Relaxed structures: Mo0.5W0.5Te2 on GeH

In the stack, the two sheets are strained by up to about 3% to share a cell.

The stack (Ge26H26Mo8Te32W8), relaxed in r2SCAN+rVV10:
100
Lattice="14.2965 0 0 -7.1483 12.381 0 0 0 24.2993" pbc="T T F"
H 0 0 6.997
H 10.446 0.953 6.997
H 6.598 1.905 6.997
H 2.75 2.857 6.997
H -1.1 3.81 6.997
H 9.347 4.762 6.997
H 5.499 5.714 6.997
H 1.65 6.667 6.998
H -2.2 7.619 6.998
H 8.248 8.57 6.998
H 4.399 9.524 6.998
H 0.55 10.476 6.998
H -3.299 11.428 6.998
Ge 0 0 8.534
Ge 10.447 0.952 8.534
Ge 6.598 1.904 8.533
Ge 2.749 2.858 8.533
Ge -1.099 3.81 8.534
Ge 9.348 4.762 8.533
Ge 5.499 5.715 8.533
Ge 1.65 6.668 8.534
Ge -2.199 7.619 8.534
Ge 8.248 8.571 8.534
Ge 4.399 9.524 8.534
Ge 0.549 10.476 8.535
Ge -3.3 11.428 8.534
Ge 8.247 0.317 9.282
Ge 4.399 1.269 9.28
Ge 0.55 2.222 9.277
Ge 10.997 3.176 9.279
Ge 7.148 4.127 9.281
Ge 3.3 5.08 9.28
Ge -0.548 6.032 9.281
Ge 9.898 6.984 9.281
Ge 6.048 7.937 9.281
Ge 2.199 8.89 9.283
Ge -1.65 9.84 9.283
Ge -5.5 10.792 9.279
Ge 4.947 11.747 9.279
H 8.247 0.318 10.819
H 4.4 1.267 10.816
H 0.551 2.222 10.812
H 10.997 3.178 10.815
H 7.148 4.127 10.819
H 3.302 5.079 10.817
H -0.548 6.033 10.818
H 9.897 6.984 10.819
H 6.047 7.936 10.818
H 2.199 8.89 10.82
H -1.65 9.84 10.82
H -5.5 10.791 10.815
H 4.946 11.747 10.814
Te 0.308 2.233 13.729
Te 3.882 2.236 13.72
Te 7.458 2.232 13.714
Te 11.033 2.228 13.722
Te -1.481 5.327 13.716
Te 2.093 5.33 13.715
Te 5.67 5.33 13.711
Te 9.245 5.328 13.711
Te -3.263 8.425 13.714
Te 0.309 8.423 13.713
Te 3.885 8.423 13.715
Te 7.461 8.424 13.716
Te -5.048 11.524 13.72
Te -1.476 11.522 13.711
Te 2.099 11.517 13.712
Te 5.675 11.519 13.721
Mo 0.311 0.166 15.506
Mo 3.885 0.167 15.503
Mo 7.459 0.166 15.5
Mo 11.033 0.164 15.504
W -1.478 3.27 15.504
W 2.097 3.271 15.504
W 5.672 3.271 15.5
W 9.245 3.269 15.501
Mo -3.265 6.357 15.501
Mo 0.308 6.357 15.502
Mo 3.884 6.356 15.501
Mo 7.458 6.356 15.5
W -5.05 9.461 15.502
W -1.477 9.461 15.5
W 2.097 9.459 15.5
W 5.672 9.459 15.502
Te 0.31 2.233 17.287
Te 3.885 2.233 17.286
Te 7.458 2.233 17.285
Te 11.032 2.233 17.286
Te -1.477 5.33 17.289
Te 2.097 5.33 17.288
Te 5.671 5.33 17.288
Te 9.245 5.329 17.288
Te -3.264 8.423 17.285
Te 0.31 8.423 17.284
Te 3.884 8.423 17.285
Te 7.459 8.423 17.285
Te -5.051 11.52 17.289
Te -1.477 11.52 17.288
Te 2.097 11.52 17.288
Te 5.671 11.519 17.289
